Relaxed surfaces of AgFeO2 (P63/mmc)

Miller indices refer to the conventional cell with roughly a = 3.0 Å, c = 12.5 Å. A slab's termination, or an adsorbate's site, needn't be the most stable one. Unless it was free, the lattice is the bulk crystal's, which may come from another functional.

A (11-26) slab (40 Ag, 40 Fe and 80 O atoms), relaxed in r2SCAN+U:
160
Lattice="10.5641 0 0 0 15.4257 0 0 0 26.6713" pbc="T T F"
O 3.02 4.09 7.196
O 10.195 11.81 7.194
O 8.549 4.021 7.288
O 4.656 11.735 7.285
Ag 0.807 6.36 7.546
Ag 1.83 14.067 7.543
Fe 2.426 2.651 8.059
Fe 7.725 2.666 8.087
Fe 0.217 10.369 8.057
Fe 5.481 10.38 8.085
O 1.735 0.726 8.344
O 0.906 8.444 8.342
O 7.025 0.799 8.404
Ag 3.373 5.674 8.416
Ag 8.702 5.685 8.424
O 6.181 8.514 8.402
Ag 4.503 13.397 8.424
Ag 9.832 13.389 8.418
O 5.953 3.196 8.547
O 7.253 10.911 8.544
O 0.688 3.137 8.616
O 1.955 10.853 8.615
Fe 0.047 1.463 9.225
Fe 5.368 1.491 9.189
Fe 2.595 9.178 9.223
Fe 7.838 9.207 9.186
O 3.543 2.227 9.62
O 3.504 7.416 9.606
O 8.789 7.437 9.6
O 9.662 9.944 9.617
O 4.417 15.148 9.603
O 9.701 15.128 9.61
O 8.844 2.223 9.681
Ag 6.044 4.889 9.66
O 4.362 9.937 9.679
Ag 7.161 12.602 9.66
Ag 0.762 4.791 9.8
Ag 1.881 12.504 9.801
Fe 7.913 0.48 10.145
Fe 5.292 8.193 10.142
Fe 2.663 0.49 10.196
Fe 10.543 8.206 10.194
O 0.93 1.327 10.945
O 6.188 1.349 10.948
Ag 3.526 3.927 10.883
Ag 8.775 3.932 10.909
O 0.871 6.536 10.888
O 6.163 6.542 10.876
O 1.712 9.042 10.943
O 7.017 9.064 10.946
Ag 4.432 11.644 10.909
Ag 9.68 11.641 10.884
O 1.77 14.247 10.892
O 7.043 14.253 10.879
Fe 2.655 7.313 11.504
Fe 7.928 7.329 11.49
Fe 5.278 15.039 11.493
Fe 10.55 15.025 11.508
O 3.538 0.472 12.07
O 8.824 0.462 12.069
Ag 6.169 3.066 12.127
O 3.531 5.615 12.125
O 8.812 5.632 12.124
O 4.381 8.176 12.065
O 9.668 8.188 12.067
Ag 7.037 10.779 12.127
O 4.393 13.343 12.127
O 9.675 13.327 12.129
Ag 0.898 3.029 12.162
Ag 1.743 10.742 12.162
Fe 0.004 6.486 12.727
Fe 5.283 6.496 12.712
Fe 2.638 14.197 12.731
Fe 7.922 14.207 12.715
Ag 8.816 2.147 13.333
Ag 3.534 2.16 13.338
O 0.873 4.742 13.345
O 6.156 4.754 13.338
O 1.767 7.267 13.33
O 7.05 7.28 13.323
Ag 4.39 9.859 13.333
Ag 9.672 9.874 13.339
O 1.768 12.453 13.348
O 7.05 12.465 13.342
O 0.874 14.979 13.333
O 6.155 14.991 13.326
Fe 7.92 5.535 13.941
Fe 5.286 13.246 13.944
Fe 2.64 5.525 13.956
Fe 0.001 13.236 13.959
Ag 0.887 1.241 14.544
Ag 6.18 1.278 14.509
O 4.393 6.406 14.543
O 9.675 6.389 14.545
Ag 1.755 8.954 14.544
Ag 7.025 8.991 14.509
O 3.53 14.1 14.548
O 8.813 14.117 14.546
O 3.542 3.845 14.602
O 8.82 3.835 14.602
O 4.386 11.545 14.604
O 9.663 11.557 14.606
Fe 5.268 4.708 15.164
Fe 10.56 4.693 15.178
Fe 2.645 12.404 15.181
Fe 7.938 12.42 15.167
O 0.906 2.958 15.723
O 6.212 2.98 15.726
O 1.735 10.669 15.726
O 6.994 10.691 15.728
Ag 3.493 0.375 15.763
Ag 8.808 0.38 15.788
O 1.761 5.48 15.792
O 7.052 5.486 15.779
Ag 4.398 8.092 15.787
Ag 9.714 8.089 15.762
O 0.881 13.191 15.795
O 6.153 13.197 15.783
Fe 2.631 3.827 16.526
Fe 7.945 3.817 16.475
Fe 0.01 11.539 16.529
Fe 5.261 11.527 16.477
Ag 7.163 7.228 16.87
Ag 6.044 14.942 16.872
O 3.562 2.084 16.99
Ag 1.879 7.131 17.011
O 9.645 9.795 16.992
Ag 0.762 14.844 17.011
O 8.825 2.08 17.052
O 4.419 4.605 17.061
O 9.699 4.585 17.069
O 4.38 9.789 17.055
O 3.507 12.295 17.071
O 8.786 12.316 17.065
Fe 5.329 2.844 17.446
Fe 7.877 10.555 17.448
Fe 0.086 2.816 17.483
Fe 2.555 10.526 17.485
O 0.671 1.111 18.124
O 5.97 1.169 18.055
O 1.971 8.822 18.127
O 7.237 8.88 18.056
Ag 9.785 6.335 18.247
Ag 3.42 14.048 18.247
O 1.743 3.508 18.267
O 7.017 3.581 18.327
Ag 4.55 6.344 18.253
O 0.899 11.219 18.27
O 6.188 11.289 18.329
Ag 8.655 14.058 18.255
Fe 2.442 1.641 18.584
Fe 7.708 1.656 18.612
Fe 0.199 9.352 18.587
Fe 5.499 9.364 18.614
Ag 7.112 5.666 19.128
Ag 6.089 13.373 19.125
O 3.267 0.286 19.384
O 9.938 7.997 19.386
O 8.302 0.217 19.475
O 4.913 7.922 19.478

A (11-20) slab (32 Ag, 32 Fe and 64 O atoms), relaxed in r2SCAN+U:
128
Lattice="10.5641 0 0 0 12.4481 0 0 0 26.5471" pbc="T T F"
O 1.581 0.977 7.222
O 1.58 5.22 7.225
O 8.986 7.196 7.236
O 8.988 11.449 7.239
Ag 1.624 3.098 7.273
Ag 8.936 9.322 7.276
Fe 0.003 6.214 7.482
Fe 0.004 12.433 7.482
O 4.282 1.048 8.738
Ag 4.308 3.1 8.737
O 4.28 5.153 8.742
O 6.268 7.278 8.706
Ag 6.25 9.324 8.718
O 6.27 11.371 8.71
Fe 2.594 0.24 8.763
O 9.619 1.021 8.807
O 9.618 5.182 8.811
Fe 2.593 5.963 8.764
Fe 7.965 6.474 8.761
O 0.951 7.243 8.803
O 0.952 11.408 8.807
Fe 7.966 12.177 8.762
Ag 9.67 3.101 8.862
Ag 0.905 9.325 8.867
Fe 5.291 -0.001 10.04
Fe 5.29 6.208 10.039
O 7.07 1.005 10.13
O 7.07 5.203 10.134
O 3.499 7.229 10.147
Ag 7.043 3.104 10.177
Ag 3.521 9.328 10.191
O 3.5 11.427 10.151
O 1.715 1.047 10.315
Ag 1.722 3.105 10.328
O 1.714 5.163 10.318
O 8.86 7.263 10.308
Ag 8.836 9.329 10.322
O 8.861 11.394 10.312
Fe 0.001 6.214 10.375
Fe 0.002 12.443 10.375
O 4.399 1.008 11.703
Ag 4.406 3.108 11.715
O 4.399 5.207 11.707
O 6.159 7.236 11.694
Ag 6.155 9.332 11.704
O 6.16 11.427 11.699
Fe 7.877 0.031 11.753
O 9.66 1.019 11.81
Ag 9.661 3.108 11.829
O 9.659 5.198 11.815
Fe 7.876 6.185 11.753
Fe 2.683 6.26 11.753
O 0.895 7.251 11.812
Ag 0.9 9.332 11.833
O 0.895 11.414 11.817
Fe 2.684 12.404 11.754
Fe 5.286 0.001 13.187
Ag 7.034 3.112 13.241
Fe 5.285 6.222 13.186
Ag 3.526 9.336 13.249
O 1.76 1.03 13.283
O 7.042 1.03 13.26
Ag 1.752 3.112 13.306
O 1.76 5.194 13.287
O 7.042 5.194 13.264
O 3.527 7.248 13.268
O 8.809 7.248 13.274
Ag 8.808 9.336 13.298
O 3.527 11.424 13.273
O 8.809 11.424 13.279
Fe 0.003 0.002 13.361
Fe 0.004 6.223 13.361
O 4.377 1.026 14.732
Ag 4.379 3.116 14.719
O 4.378 5.205 14.737
O 6.177 7.258 14.73
Ag 6.182 9.34 14.714
O 6.177 11.421 14.735
Fe 2.594 0.039 14.794
O 9.681 1.017 14.84
Ag 9.688 3.116 14.832
O 9.681 5.216 14.844
Fe 2.595 6.193 14.794
Fe 7.966 6.268 14.793
O 0.878 7.245 14.848
Ag 0.873 9.34 14.844
Fe 7.965 12.412 14.794
O 0.877 11.436 14.853
Fe 5.283 0.01 16.172
O 6.996 1.062 16.229
Ag 7.004 3.119 16.22
O 6.997 5.177 16.233
Fe 5.284 6.229 16.172
O 3.579 7.278 16.235
Ag 3.554 9.344 16.225
O 3.578 11.409 16.239
O 1.788 1.021 16.413
Ag 1.76 3.12 16.37
O 1.788 5.219 16.417
O 8.782 7.245 16.396
Ag 8.803 9.344 16.356
O 8.782 11.443 16.4
Fe 0.007 0.016 16.508
Fe 0.009 6.225 16.507
O 4.336 1.042 17.736
Ag 4.388 3.123 17.685
O 4.337 5.203 17.74
O 6.234 7.264 17.74
Ag 6.187 9.347 17.68
O 6.233 11.429 17.744
Fe 7.875 0.261 17.783
O 9.562 1.072 17.805
Ag 9.59 3.124 17.81
O 9.564 5.176 17.809
Fe 7.876 5.984 17.784
Fe 2.684 6.495 17.785
O 0.988 7.301 17.837
Ag 0.968 9.348 17.829
O 0.986 11.394 17.841
Fe 2.683 12.198 17.786
Fe 5.285 0.01 19.065
Fe 5.286 6.239 19.065
O 6.862 1.004 19.322
Ag 6.906 3.126 19.275
O 6.863 5.247 19.325
O 3.706 7.223 19.308
Ag 3.654 9.35 19.271
O 3.704 11.476 19.311

A (10-10) slab with H2O added as an adsorbate (16 Ag, 16 Fe, 2 H and 33 O atoms), relaxed in r2SCAN+U with the first 22 atoms held:
67
Lattice="6.0735 0 0 0 12.4481 0 0 0 24.0974" pbc="T T F"
O 1.518 7.248 6.028
O 4.555 7.248 6.029
Ag 1.515 9.331 5.994
Ag 4.551 9.331 5.994
O 1.511 11.414 6.022
O 4.548 11.415 6.022
Fe 0 6.427 6.888
Fe 3.036 6.427 6.888
Fe 3.03 12.238 6.879
Fe 6.067 12.238 6.879
O 1.51 1.013 7.639
O 4.546 1.013 7.641
Ag 1.51 3.109 7.74
Ag 4.547 3.109 7.74
O 1.514 5.207 7.651
O 4.551 5.206 7.652
Ag 3.032 9.335 8.638
Ag 6.068 9.335 8.638
O 3.036 7.253 8.666
O 6.072 7.253 8.666
O 3.028 11.417 8.66
O 6.065 11.417 8.659
Fe 1.51 0.073 9.46
Fe 4.547 0.072 9.461
Fe 1.516 6.153 9.469
Fe 4.553 6.154 9.474
O 3.029 1.03 10.363
O 6.066 1.03 10.364
Ag 3.029 3.115 10.362
Ag 6.07 3.115 10.362
O 0 5.199 10.38
O 3.031 5.199 10.38
O 1.516 7.259 11.224
O 4.553 7.254 11.225
Ag 1.513 9.345 11.235
Ag 4.55 9.34 11.234
O 1.51 11.431 11.228
O 4.546 11.428 11.227
Fe 0.004 6.302 12.136
Fe 3.028 6.302 12.136
Fe 3.028 12.39 12.127
Fe 6.066 12.39 12.127
O 4.548 1.045 12.925
O 1.511 1.059 12.924
Ag 4.55 3.121 12.948
O 4.552 5.197 12.934
Ag 1.513 3.148 12.966
O 1.515 5.234 12.978
O 3.057 7.265 13.942
O 6.05 7.265 13.941
Ag 3.037 9.362 13.86
Ag 6.062 9.362 13.859
O 3.027 11.46 13.953
O 6.067 11.459 13.953
Fe 1.511 0.237 14.705
Fe 4.548 0.232 14.708
Fe 4.552 6.026 14.698
Fe 1.515 6.137 14.763
O 3.03 1.06 15.564
O 6.066 1.061 15.565
Ag 3.038 3.142 15.597
Ag 6.062 3.143 15.597
O 3.052 5.228 15.612
O 6.052 5.228 15.612
O 1.516 7.177 16.758
H 0.755 6.631 17.018
H 2.279 6.637 17.019

A (10-10) slab with H2O added as an adsorbate (16 Ag, 16 Fe, 2 H and 33 O atoms), relaxed in r2SCAN+U with the first 22 atoms held:
67
Lattice="6.0735 0 0 0 12.4481 0 0 0 24.0974" pbc="T T F"
O 1.518 7.248 6.028
O 4.555 7.248 6.029
Ag 1.515 9.331 5.994
Ag 4.551 9.331 5.994
O 1.511 11.414 6.022
O 4.548 11.415 6.022
Fe 0 6.427 6.888
Fe 3.036 6.427 6.888
Fe 3.03 12.238 6.879
Fe 6.067 12.238 6.879
O 1.51 1.013 7.639
O 4.546 1.013 7.641
Ag 1.51 3.109 7.74
Ag 4.547 3.109 7.74
O 1.514 5.207 7.651
O 4.551 5.206 7.652
Ag 3.032 9.335 8.638
Ag 6.068 9.335 8.638
O 3.036 7.253 8.666
O 6.072 7.253 8.666
O 3.028 11.417 8.66
O 6.065 11.417 8.659
Fe 1.511 0.074 9.459
Fe 4.545 0.069 9.462
Fe 1.52 6.157 9.465
Fe 4.55 6.161 9.478
O 3.029 1.035 10.355
O 6.064 1.038 10.355
Ag 3.026 3.117 10.36
Ag 6.072 3.118 10.357
O 0.004 5.197 10.38
O 3.028 5.198 10.387
O 1.519 7.272 11.206
O 4.553 7.251 11.21
Ag 1.514 9.361 11.247
O 4.55 11.443 11.242
O 1.504 11.452 11.244
Ag 4.547 9.345 11.251
Fe 0.024 6.293 12.11
Fe 3.013 6.309 12.143
Fe 3.025 12.413 12.131
Fe 6.066 12.436 12.122
O 1.515 1.124 12.909
O 4.54 1.088 12.912
Ag 4.547 3.156 12.947
Ag 1.51 3.227 12.978
O 4.551 5.222 12.966
O 1.517 5.313 13.051
O 6.006 7.372 13.84
O 3.102 7.304 13.9
Ag 3.03 9.414 13.914
Ag 6.057 9.462 13.867
O 3.021 11.52 13.958
O 6.068 11.548 13.984
Fe 4.601 6.19 14.636
Fe 1.502 0.315 14.697
Fe 4.552 0.3 14.706
Fe 1.441 6.463 14.871
O 6.062 1.203 15.521
O 3.028 1.093 15.586
Ag 3.026 3.154 15.608
Ag 6.056 3.291 15.567
O 6.027 5.384 15.607
O 3.045 5.291 15.714
O 1.701 7.797 16.195
H 3.047 5.576 16.636
H 1.035 7.842 16.886

A (10-10) slab with NH3 added as an adsorbate (16 Ag, 16 Fe, 3 H, 1 N and 32 O atoms), relaxed in r2SCAN+U with the first 22 atoms held:
68
Lattice="6.0735 0 0 0 12.4481 0 0 0 24.0974" pbc="T T F"
O 1.518 7.248 6.028
O 4.555 7.248 6.029
Ag 1.515 9.331 5.994
Ag 4.551 9.331 5.994
O 1.511 11.414 6.022
O 4.548 11.415 6.022
Fe 0 6.427 6.888
Fe 3.036 6.427 6.888
Fe 3.03 12.238 6.879
Fe 6.067 12.238 6.879
O 1.51 1.013 7.639
O 4.546 1.013 7.641
Ag 1.51 3.109 7.74
Ag 4.547 3.109 7.74
O 1.514 5.207 7.651
O 4.551 5.206 7.652
Ag 3.032 9.335 8.638
Ag 6.068 9.335 8.638
O 3.036 7.253 8.666
O 6.072 7.253 8.666
O 3.028 11.417 8.66
O 6.065 11.417 8.659
Fe 1.51 0.069 9.463
Fe 4.547 0.068 9.471
Fe 1.517 6.149 9.467
Fe 4.553 6.15 9.468
O 3.024 1.021 10.374
O 6.069 1.021 10.375
Ag 3.027 3.104 10.36
Ag 6.07 3.103 10.362
O 3.034 5.19 10.369
O 6.07 5.189 10.368
O 1.517 7.238 11.236
O 4.554 7.244 11.234
Ag 1.515 9.325 11.227
Ag 4.55 9.332 11.221
O 1.512 11.407 11.217
O 4.548 11.416 11.219
Fe 0 6.273 12.127
Fe 3.036 6.275 12.129
Fe 0.007 12.364 12.141
Fe 3.02 12.365 12.141
O 4.55 1.02 12.927
Ag 4.551 3.094 12.944
O 1.516 5.153 12.924
O 4.554 5.173 12.927
O 1.512 0.971 12.983
Ag 1.514 3.056 12.964
Ag 3.046 9.303 13.844
Ag 6.048 9.299 13.833
O 3.062 11.395 13.937
O 6.03 11.391 13.936
O 0.001 7.206 13.959
O 3.033 7.208 13.96
Fe 4.55 0.208 14.696
Fe 1.519 5.973 14.701
Fe 4.555 5.983 14.707
Fe 1.516 0.071 14.811
O 3.05 1.007 15.595
O 6.05 1.007 15.599
Ag 3.04 3.084 15.587
Ag 6.067 3.085 15.591
O 3.036 5.172 15.58
O 6.072 5.173 15.581
H 1.054 10.29 16.547
N 1.475 11.211 16.613
H 2.405 11.118 17.005
H 0.918 11.775 17.247

A (10-10) slab with NH3 added as an adsorbate (16 Ag, 16 Fe, 3 H, 1 N and 32 O atoms), relaxed in r2SCAN+U with the first 22 atoms held:
68
Lattice="6.0735 0 0 0 12.4481 0 0 0 24.0974" pbc="T T F"
O 1.518 7.248 6.028
O 4.555 7.248 6.029
Ag 1.515 9.331 5.994
Ag 4.551 9.331 5.994
O 1.511 11.414 6.022
O 4.548 11.415 6.022
Fe 0 6.427 6.888
Fe 3.036 6.427 6.888
Fe 3.03 12.238 6.879
Fe 6.067 12.238 6.879
O 1.51 1.013 7.639
O 4.546 1.013 7.641
Ag 1.51 3.109 7.74
Ag 4.547 3.109 7.74
O 1.514 5.207 7.651
O 4.551 5.206 7.652
Ag 3.032 9.335 8.638
Ag 6.068 9.335 8.638
O 3.036 7.253 8.666
O 6.072 7.253 8.666
O 3.028 11.417 8.66
O 6.065 11.417 8.659
Fe 1.51 0.073 9.461
Fe 4.548 0.072 9.461
Fe 1.516 6.151 9.47
Fe 4.553 6.15 9.47
O 3.029 1.027 10.367
O 6.066 1.028 10.369
Ag 3.031 3.112 10.367
Ag 6.07 3.112 10.375
O 3.034 5.197 10.377
O 6.071 5.196 10.379
O 1.515 7.251 11.227
O 4.555 7.25 11.228
Ag 1.512 9.337 11.23
Ag 4.552 9.337 11.231
O 1.508 11.423 11.221
O 4.549 11.423 11.222
Fe 3.035 6.298 12.134
Fe 6.072 6.295 12.136
Fe 3.029 12.376 12.126
Fe 6.066 12.38 12.128
O 1.512 1.031 12.935
O 4.547 1.033 12.935
O 1.517 5.196 12.944
O 4.552 5.194 12.944
Ag 1.537 3.114 12.984
Ag 4.542 3.114 12.974
Ag 3.032 9.338 13.842
O 3.035 7.249 13.939
Ag 6.068 9.338 13.854
O 3.029 11.426 13.932
O 6.071 7.242 13.958
O 6.065 11.435 13.952
Fe 1.513 0.203 14.711
Fe 4.546 0.203 14.71
Fe 1.518 6.025 14.719
Fe 4.552 6.026 14.718
O 3.029 0.98 15.592
O 6.066 1.024 15.59
Ag 0.027 3.114 15.569
O 3.034 5.248 15.6
O 6.071 5.204 15.598
Ag 3.06 3.114 15.694
N 4.005 3.105 18.037
H 4.578 2.281 18.169
H 4.58 3.927 18.177
H 3.286 3.103 18.75

A (10-10) slab with NH3 added as an adsorbate (16 Ag, 16 Fe, 3 H, 1 N and 32 O atoms), relaxed in r2SCAN+U with the first 22 atoms held:
68
Lattice="6.0735 0 0 0 12.4481 0 0 0 24.0974" pbc="T T F"
O 1.518 7.248 6.028
O 4.555 7.248 6.029
Ag 1.515 9.331 5.994
Ag 4.551 9.331 5.994
O 1.511 11.414 6.022
O 4.548 11.415 6.022
Fe 0 6.427 6.888
Fe 3.036 6.427 6.888
Fe 3.03 12.238 6.879
Fe 6.067 12.238 6.879
O 1.51 1.013 7.639
O 4.546 1.013 7.641
Ag 1.51 3.109 7.74
Ag 4.547 3.109 7.74
O 1.514 5.207 7.651
O 4.551 5.206 7.652
Ag 3.032 9.335 8.638
Ag 6.068 9.335 8.638
O 3.036 7.253 8.666
O 6.072 7.253 8.666
O 3.028 11.417 8.66
O 6.065 11.417 8.659
Fe 1.507 0.067 9.46
Fe 4.551 0.062 9.475
Fe 1.514 6.149 9.466
Fe 4.553 6.154 9.468
O 0 1.026 10.378
O 3.025 1.029 10.368
Ag 3.027 3.108 10.359
Ag 6.072 3.107 10.363
O 3.033 5.189 10.368
O 6.068 5.19 10.366
O 1.518 7.231 11.24
O 4.546 7.241 11.238
Ag 1.514 9.321 11.236
Ag 4.545 9.339 11.234
O 1.509 11.408 11.21
O 4.551 11.43 11.217
Fe 3.029 6.254 12.125
Fe 6.07 6.271 12.13
Fe 3.002 12.399 12.116
Fe 0.021 12.377 12.151
Ag 4.552 3.094 12.949
O 1.507 5.127 12.927
O 4.553 5.165 12.93
O 1.51 0.937 13.029
O 4.558 1.025 12.951
Ag 1.513 3.022 12.984
Ag 6.043 9.291 13.846
O 6.072 7.197 13.94
Ag 3.034 9.258 13.864
O 3.1 11.343 13.854
O 6.008 11.391 13.942
O 3.025 7.172 13.973
Fe 4.499 0.095 14.643
Fe 1.52 5.963 14.701
Fe 4.54 5.979 14.712
Fe 1.589 12.26 14.907
O 3.031 5.097 15.545
O 3.077 0.928 15.582
Ag 3.039 3.011 15.571
Ag 6.062 3.159 15.625
O 6.066 5.22 15.613
O 6.04 1.038 15.677
H 0.857 10.253 16.479
N 1.385 11.117 16.461
H 0.04 0.713 16.586
H 2.091 11.065 17.186

A (10-10) slab with NH3 added as an adsorbate (16 Ag, 16 Fe, 3 H, 1 N and 32 O atoms), relaxed in r2SCAN+U with the first 22 atoms held:
68
Lattice="6.0735 0 0 0 12.4481 0 0 0 24.0974" pbc="T T F"
O 1.518 7.248 6.028
O 4.555 7.248 6.029
Ag 1.515 9.331 5.994
Ag 4.551 9.331 5.994
O 1.511 11.414 6.022
O 4.548 11.415 6.022
Fe 0 6.427 6.888
Fe 3.036 6.427 6.888
Fe 3.03 12.238 6.879
Fe 6.067 12.238 6.879
O 1.51 1.013 7.639
O 4.546 1.013 7.641
Ag 1.51 3.109 7.74
Ag 4.547 3.109 7.74
O 1.514 5.207 7.651
O 4.551 5.206 7.652
Ag 3.032 9.335 8.638
Ag 6.068 9.335 8.638
O 3.036 7.253 8.666
O 6.072 7.253 8.666
O 3.028 11.417 8.66
O 6.065 11.417 8.659
Fe 1.51 0.071 9.463
Fe 4.547 0.069 9.471
Fe 1.516 6.15 9.467
Fe 4.553 6.151 9.468
O 3.025 1.028 10.369
O 6.07 1.027 10.369
Ag 3.028 3.11 10.363
Ag 6.071 3.11 10.363
O 3.034 5.197 10.376
O 6.07 5.197 10.376
O 1.516 7.249 11.231
O 4.553 7.253 11.23
Ag 1.513 9.335 11.227
Ag 4.549 9.342 11.222
O 1.51 11.417 11.221
O 4.547 11.426 11.222
Fe 3.032 6.291 12.129
Fe 6.072 6.29 12.129
Fe 0.004 12.381 12.141
Fe 3.018 12.381 12.14
O 4.548 1.047 12.912
Ag 4.55 3.12 12.945
O 1.515 5.176 12.936
O 4.551 5.198 12.94
O 1.511 0.992 12.979
Ag 1.513 3.079 12.969
Ag 3.043 9.332 13.841
Ag 6.052 9.331 13.835
O 3.064 11.422 13.941
O 6.03 11.421 13.941
O 0 7.238 13.954
O 3.031 7.238 13.954
Fe 4.549 0.239 14.684
Fe 1.515 6.008 14.707
Fe 4.551 6.02 14.714
Fe 1.515 0.106 14.812
O 3.05 1.046 15.582
O 6.048 1.047 15.583
Ag 3.037 3.124 15.592
Ag 6.063 3.125 15.591
O 3.034 5.21 15.589
O 6.069 5.211 15.59
H 1.25 10.26 16.47
N 1.486 11.237 16.598
H 2.378 11.3 17.074
H 0.786 11.672 17.188

A (10-10) slab (16 Ag, 16 Fe and 32 O atoms), relaxed in r2SCAN+U with the first 22 atoms held:
64
Lattice="6.0735 0 0 0 12.4481 0 0 0 24.0974" pbc="T T F"
O 1.518 7.248 6.028
O 4.555 7.248 6.029
Ag 1.515 9.331 5.994
Ag 4.551 9.331 5.994
O 1.511 11.414 6.022
O 4.548 11.415 6.022
Fe 0 6.427 6.888
Fe 3.036 6.427 6.888
Fe 3.03 12.238 6.879
Fe 6.067 12.238 6.879
O 1.51 1.013 7.639
O 4.546 1.013 7.641
Ag 1.51 3.109 7.74
Ag 4.547 3.109 7.74
O 1.514 5.207 7.651
O 4.551 5.206 7.652
Ag 3.032 9.335 8.638
Ag 6.068 9.335 8.638
O 3.036 7.253 8.666
O 6.072 7.253 8.666
O 3.028 11.417 8.66
O 6.065 11.417 8.659
Fe 1.51 0.072 9.462
Fe 4.547 0.072 9.462
Fe 1.516 6.151 9.47
Fe 4.553 6.151 9.47
O 3.029 1.027 10.368
O 6.066 1.027 10.368
Ag 3.031 3.112 10.363
Ag 6.068 3.112 10.364
O 3.033 5.197 10.377
O 6.07 5.197 10.377
O 1.516 7.251 11.229
O 4.553 7.251 11.229
Ag 1.513 9.336 11.234
Ag 4.55 9.336 11.233
O 1.51 11.421 11.222
O 4.547 11.421 11.222
Fe 3.034 6.297 12.136
Fe 6.071 6.297 12.136
Fe 3.029 12.376 12.128
Fe 6.066 12.376 12.128
O 1.511 1.031 12.931
O 4.548 1.031 12.931
O 1.515 5.194 12.939
O 4.552 5.194 12.939
Ag 1.513 3.113 12.958
Ag 4.55 3.113 12.958
Ag 3.031 9.337 13.857
Ag 6.068 9.337 13.857
O 3.028 11.434 13.949
O 6.065 11.434 13.949
O 3.034 7.24 13.955
O 6.071 7.24 13.955
Fe 1.511 0.207 14.711
Fe 4.548 0.207 14.711
Fe 1.515 6.018 14.718
Fe 4.552 6.018 14.718
O 3.029 1.029 15.57
O 6.066 1.029 15.57
Ag 3.031 3.112 15.603
Ag 6.068 3.112 15.603
O 3.033 5.196 15.576
O 6.07 5.196 15.577
